Relaxed surfaces of Sc4O5 (I4/m)

Miller indices refer to the conventional cell with roughly a = 7.0 Å, c = 4.4 Å. A slab's termination, or an adsorbate's site, needn't be the most stable one. Unless it was free, the lattice is the bulk crystal's, which may come from another functional.

A (001) slab with C added as an adsorbate (CO20Sc16), relaxed in RPBE with the first 18 atoms held:
37
Lattice="7.0568 0 0 0 7.0568 0 0 0 21.496" pbc="T T F"
O 0 0 5.958
O 4.29 1.221 6.193
O 1.221 2.767 6.193
O 5.836 4.29 6.193
O 2.767 5.836 6.193
Sc 2.115 0.805 6.275
Sc 6.252 2.115 6.275
Sc 0.805 4.942 6.275
Sc 4.942 6.252 6.275
O 2.194 0.727 8.347
O 6.329 2.194 8.347
O 0.727 4.862 8.347
O 4.862 6.329 8.347
Sc 4.259 1.473 8.436
Sc 1.473 2.798 8.436
O 3.528 3.528 8.412
Sc 5.584 4.259 8.436
Sc 2.798 5.584 8.436
Sc 0.738 4.993 10.548
O 7.055 7.027 10.531
Sc 2.012 0.725 10.565
O 1.306 2.771 10.624
O 5.755 4.309 10.649
Sc 5.01 6.326 10.587
O 4.248 1.31 10.665
Sc 6.319 2.1 10.723
O 2.782 5.735 10.655
O 0.796 4.808 12.698
Sc 2.745 5.597 12.727
O 2.252 0.724 12.768
Sc 4.214 1.457 12.758
C 6.287 2.209 12.806
O 4.71 6.255 12.76
Sc 1.353 2.726 12.889
Sc 5.734 4.324 12.886
O 3.457 3.535 13.107
O 6.644 2.745 14.082

A (001) slab with O added as an adsorbate (O21Sc16), relaxed in RPBE with the first 18 atoms held:
37
Lattice="7.0568 0 0 0 7.0568 0 0 0 21.496" pbc="T T F"
O 0 0 5.958
O 4.29 1.221 6.193
O 1.221 2.767 6.193
O 5.836 4.29 6.193
O 2.767 5.836 6.193
Sc 2.115 0.805 6.275
Sc 6.252 2.115 6.275
Sc 0.805 4.942 6.275
Sc 4.942 6.252 6.275
O 2.194 0.727 8.347
O 6.329 2.194 8.347
O 0.727 4.862 8.347
O 4.862 6.329 8.347
Sc 4.259 1.473 8.436
Sc 1.473 2.798 8.436
O 3.528 3.528 8.412
Sc 5.584 4.259 8.436
Sc 2.798 5.584 8.436
O 5.796 4.306 10.55
O 7.048 0.006 10.62
Sc 2.02 0.764 10.631
Sc 6.295 2.117 10.591
O 1.255 2.753 10.584
Sc 0.752 4.956 10.556
O 4.248 1.307 10.708
O 2.805 5.749 10.703
Sc 5.028 6.281 10.656
O 0.847 4.748 12.63
O 6.143 2.389 12.654
Sc 4.198 1.573 12.779
Sc 2.813 5.57 12.776
O 2.283 0.755 12.857
O 4.783 6.185 12.865
O 3.36 3.456 13.306
Sc 1.269 2.773 13.377
Sc 5.995 4.338 13.414
O 0.104 3.534 14.751

A (001) slab with CO added as an adsorbate (CO21Sc16), relaxed in RPBE with the first 18 atoms held:
38
Lattice="7.0568 0 0 0 7.0568 0 0 0 21.496" pbc="T T F"
O 0 0 5.958
O 4.29 1.221 6.193
O 1.221 2.767 6.193
O 5.836 4.29 6.193
O 2.767 5.836 6.193
Sc 2.115 0.805 6.275
Sc 6.252 2.115 6.275
Sc 0.805 4.942 6.275
Sc 4.942 6.252 6.275
O 2.194 0.727 8.347
O 6.329 2.194 8.347
O 0.727 4.862 8.347
O 4.862 6.329 8.347
Sc 4.259 1.473 8.436
Sc 1.473 2.798 8.436
O 3.528 3.528 8.412
Sc 5.584 4.259 8.436
Sc 2.798 5.584 8.436
O -0.001 0.007 10.584
Sc 6.347 2.055 10.588
O 1.298 2.764 10.638
O 5.751 4.275 10.624
Sc 0.753 5.017 10.573
O 2.747 5.794 10.627
Sc 4.946 6.302 10.572
Sc 2.074 0.761 10.661
O 4.289 1.309 10.672
O 0.663 4.789 12.621
Sc 5.597 4.306 12.714
O 2.323 0.84 12.792
Sc 4.336 1.384 12.761
O 6.286 2.299 12.767
O 4.696 6.246 12.774
O 3.669 3.454 12.924
Sc 1.452 2.832 13.074
Sc 2.659 5.505 13.113
C 1.893 4.142 14.808
O 2.305 5.192 15.3

A (001) slab with CO added as an adsorbate (CO21Sc16), relaxed in RPBE with the first 18 atoms held:
38
Lattice="7.0568 0 0 0 7.0568 0 0 0 21.496" pbc="T T F"
O 0 0 5.958
O 4.29 1.221 6.193
O 1.221 2.767 6.193
O 5.836 4.29 6.193
O 2.767 5.836 6.193
Sc 2.115 0.805 6.275
Sc 6.252 2.115 6.275
Sc 0.805 4.942 6.275
Sc 4.942 6.252 6.275
O 2.194 0.727 8.347
O 6.329 2.194 8.347
O 0.727 4.862 8.347
O 4.862 6.329 8.347
Sc 4.259 1.473 8.436
Sc 1.473 2.798 8.436
O 3.528 3.528 8.412
Sc 5.584 4.259 8.436
Sc 2.798 5.584 8.436
Sc 2.069 0.73 10.572
O 4.273 1.32 10.65
Sc 6.33 2.053 10.554
O 5.735 4.267 10.644
Sc 0.754 5.014 10.587
O 2.783 5.751 10.637
Sc 4.961 6.309 10.572
O 0.001 7.056 10.58
O 1.33 2.8 10.651
Sc 4.343 1.431 12.737
Sc 1.434 2.747 12.73
Sc 5.612 4.331 12.724
O 4.758 6.29 12.746
O 2.299 0.819 12.768
O 6.3 2.311 12.779
O 0.719 4.739 12.759
Sc 2.677 5.724 12.93
O 3.563 3.455 12.99
C 2.663 5.762 15.234
O 2.646 5.815 16.4

A (001) slab with OH added as an adsorbate (HO21Sc16), relaxed in RPBE with the first 18 atoms held:
38
Lattice="7.0568 0 0 0 7.0568 0 0 0 21.496" pbc="T T F"
O 0 0 5.958
O 4.29 1.221 6.193
O 1.221 2.767 6.193
O 5.836 4.29 6.193
O 2.767 5.836 6.193
Sc 2.115 0.805 6.275
Sc 6.252 2.115 6.275
Sc 0.805 4.942 6.275
Sc 4.942 6.252 6.275
O 2.194 0.727 8.347
O 6.329 2.194 8.347
O 0.727 4.862 8.347
O 4.862 6.329 8.347
Sc 4.259 1.473 8.436
Sc 1.473 2.798 8.436
O 3.528 3.528 8.412
Sc 5.584 4.259 8.436
Sc 2.798 5.584 8.436
Sc 2.069 0.726 10.564
O 4.272 1.324 10.646
Sc 6.33 2.055 10.56
Sc 0.76 5.015 10.589
O 2.761 5.771 10.628
Sc 4.947 6.303 10.57
O 7.054 7.053 10.588
O 1.334 2.792 10.663
O 5.74 4.268 10.66
Sc 4.351 1.41 12.728
Sc 1.439 2.76 12.733
Sc 5.553 4.313 12.729
O 0.77 4.749 12.746
O 2.304 0.807 12.757
O 6.305 2.318 12.793
O 4.694 6.278 12.762
O 3.574 3.438 13.019
Sc 2.637 5.765 13.188
O 2.63 5.796 15.094
H 2.541 5.747 16.049

A (001) slab with OH added as an adsorbate (HO21Sc16), relaxed in RPBE with the first 18 atoms held:
38
Lattice="7.0568 0 0 0 7.0568 0 0 0 21.496" pbc="T T F"
O 0 0 5.958
O 4.29 1.221 6.193
O 1.221 2.767 6.193
O 5.836 4.29 6.193
O 2.767 5.836 6.193
Sc 2.115 0.805 6.275
Sc 6.252 2.115 6.275
Sc 0.805 4.942 6.275
Sc 4.942 6.252 6.275
O 2.194 0.727 8.347
O 6.329 2.194 8.347
O 0.727 4.862 8.347
O 4.862 6.329 8.347
Sc 4.259 1.473 8.436
Sc 1.473 2.798 8.436
O 3.528 3.528 8.412
Sc 5.584 4.259 8.436
Sc 2.798 5.584 8.436
Sc 2.08 0.749 10.548
Sc 4.985 6.311 10.532
O 0.002 0.004 10.56
Sc 6.304 2.038 10.586
Sc 0.75 5.027 10.581
O 4.286 1.302 10.689
O 1.319 2.809 10.661
O 5.739 4.25 10.662
O 2.77 5.756 10.696
O 2.267 0.842 12.644
O 4.809 6.238 12.631
Sc 1.501 2.805 12.718
Sc 5.579 4.269 12.726
O 6.249 2.285 12.812
O 0.781 4.776 12.812
Sc 4.357 1.211 12.967
Sc 2.739 5.753 12.971
O 3.502 3.593 13.11
O 3.591 6.956 14.684
H 2.937 0.302 15.279

A (001) slab with Cl added as an adsorbate (ClO20Sc16), relaxed in RPBE with the first 18 atoms held:
37
Lattice="7.0568 0 0 0 7.0568 0 0 0 21.496" pbc="T T F"
O 0 0 5.958
O 4.29 1.221 6.193
O 1.221 2.767 6.193
O 5.836 4.29 6.193
O 2.767 5.836 6.193
Sc 2.115 0.805 6.275
Sc 6.252 2.115 6.275
Sc 0.805 4.942 6.275
Sc 4.942 6.252 6.275
O 2.194 0.727 8.347
O 6.329 2.194 8.347
O 0.727 4.862 8.347
O 4.862 6.329 8.347
Sc 4.259 1.473 8.436
Sc 1.473 2.798 8.436
O 3.528 3.528 8.412
Sc 5.584 4.259 8.436
Sc 2.798 5.584 8.436
Sc 2.07 0.731 10.561
Sc 6.33 2.058 10.561
Sc 0.754 5.012 10.58
O 2.761 5.766 10.644
Sc 4.953 6.305 10.566
O 7.054 7.055 10.581
O 4.278 1.321 10.652
O 1.333 2.791 10.664
O 5.739 4.27 10.664
O 2.307 0.799 12.749
Sc 4.354 1.417 12.742
Sc 1.445 2.755 12.743
Sc 5.571 4.319 12.744
O 0.773 4.749 12.734
O 4.699 6.275 12.738
O 6.309 2.322 12.781
O 3.573 3.445 12.976
Sc 2.651 5.762 13.074
Cl 2.693 5.781 15.462

A (001) slab with Cl added as an adsorbate (ClO20Sc16), relaxed in RPBE with the first 18 atoms held:
37
Lattice="7.0568 0 0 0 7.0568 0 0 0 21.496" pbc="T T F"
O 0 0 5.958
O 4.29 1.221 6.193
O 1.221 2.767 6.193
O 5.836 4.29 6.193
O 2.767 5.836 6.193
Sc 2.115 0.805 6.275
Sc 6.252 2.115 6.275
Sc 0.805 4.942 6.275
Sc 4.942 6.252 6.275
O 2.194 0.727 8.347
O 6.329 2.194 8.347
O 0.727 4.862 8.347
O 4.862 6.329 8.347
Sc 4.259 1.473 8.436
Sc 1.473 2.798 8.436
O 3.528 3.528 8.412
Sc 5.584 4.259 8.436
Sc 2.798 5.584 8.436
Sc 6.315 2.071 10.545
Sc 0.742 4.986 10.545
O 0 0 10.563
Sc 2.05 0.749 10.58
Sc 5.007 6.308 10.58
O 4.258 1.322 10.666
O 1.309 2.766 10.683
O 5.748 4.291 10.683
O 2.799 5.734 10.666
O 6.253 2.289 12.643
O 0.804 4.767 12.643
Sc 4.285 1.485 12.741
Sc 2.772 5.572 12.741
O 2.299 0.784 12.794
O 4.758 6.273 12.794
Sc 1.298 2.698 12.927
Sc 5.759 4.358 12.927
O 3.528 3.528 13.051
Cl 0 3.528 15.186

A (001) slab with N added as an adsorbate (NO20Sc16), relaxed in RPBE with the first 18 atoms held:
37
Lattice="7.0568 0 0 0 7.0568 0 0 0 21.496" pbc="T T F"
O 0 0 5.958
O 4.29 1.221 6.193
O 1.221 2.767 6.193
O 5.836 4.29 6.193
O 2.767 5.836 6.193
Sc 2.115 0.805 6.275
Sc 6.252 2.115 6.275
Sc 0.805 4.942 6.275
Sc 4.942 6.252 6.275
O 2.194 0.727 8.347
O 6.329 2.194 8.347
O 0.727 4.862 8.347
O 4.862 6.329 8.347
Sc 4.259 1.473 8.436
Sc 1.473 2.798 8.436
O 3.528 3.528 8.412
Sc 5.584 4.259 8.436
Sc 2.798 5.584 8.436
O 1.24 2.731 10.518
O 5.816 4.322 10.516
Sc 6.301 2.119 10.642
Sc 0.758 4.927 10.64
O 7.055 0.001 10.655
Sc 2.01 0.764 10.715
O 4.255 1.297 10.712
O 2.801 5.763 10.711
Sc 5.05 6.288 10.735
O 0.915 4.71 12.644
O 6.143 2.348 12.65
O 2.316 0.717 12.836
Sc 4.211 1.586 12.834
Sc 2.817 5.537 12.834
O 4.755 6.288 12.828
O 3.53 3.519 13.386
Sc 1.163 2.795 13.622
Sc 5.852 4.28 13.603
N 7.041 3.551 14.893

A (001) slab with N added as an adsorbate (NO20Sc16), relaxed in RPBE with the first 18 atoms held:
37
Lattice="7.0568 0 0 0 7.0568 0 0 0 21.496" pbc="T T F"
O 0 0 5.958
O 4.29 1.221 6.193
O 1.221 2.767 6.193
O 5.836 4.29 6.193
O 2.767 5.836 6.193
Sc 2.115 0.805 6.275
Sc 6.252 2.115 6.275
Sc 0.805 4.942 6.275
Sc 4.942 6.252 6.275
O 2.194 0.727 8.347
O 6.329 2.194 8.347
O 0.727 4.862 8.347
O 4.862 6.329 8.347
Sc 4.259 1.473 8.436
Sc 1.473 2.798 8.436
O 3.528 3.528 8.412
Sc 5.584 4.259 8.436
Sc 2.798 5.584 8.436
O 1.187 2.748 10.5
O 2.744 5.851 10.472
O 5.836 4.315 10.563
O 7 0.041 10.693
Sc 0.807 4.966 10.681
Sc 1.992 0.752 10.768
O 4.267 1.217 10.818
Sc 6.267 2.087 10.784
Sc 4.946 6.212 10.956
O 0.83 5.019 12.642
O 2.17 0.776 12.763
O 6.106 2.318 12.899
O 4.869 6.178 12.948
Sc 4.085 1.299 13.097
Sc 6.203 4.365 13.523
Sc 1.068 1.982 14.037
O 3.075 2.925 13.97
Sc 2.08 4.688 14.18
N 0.49 3.778 14.892
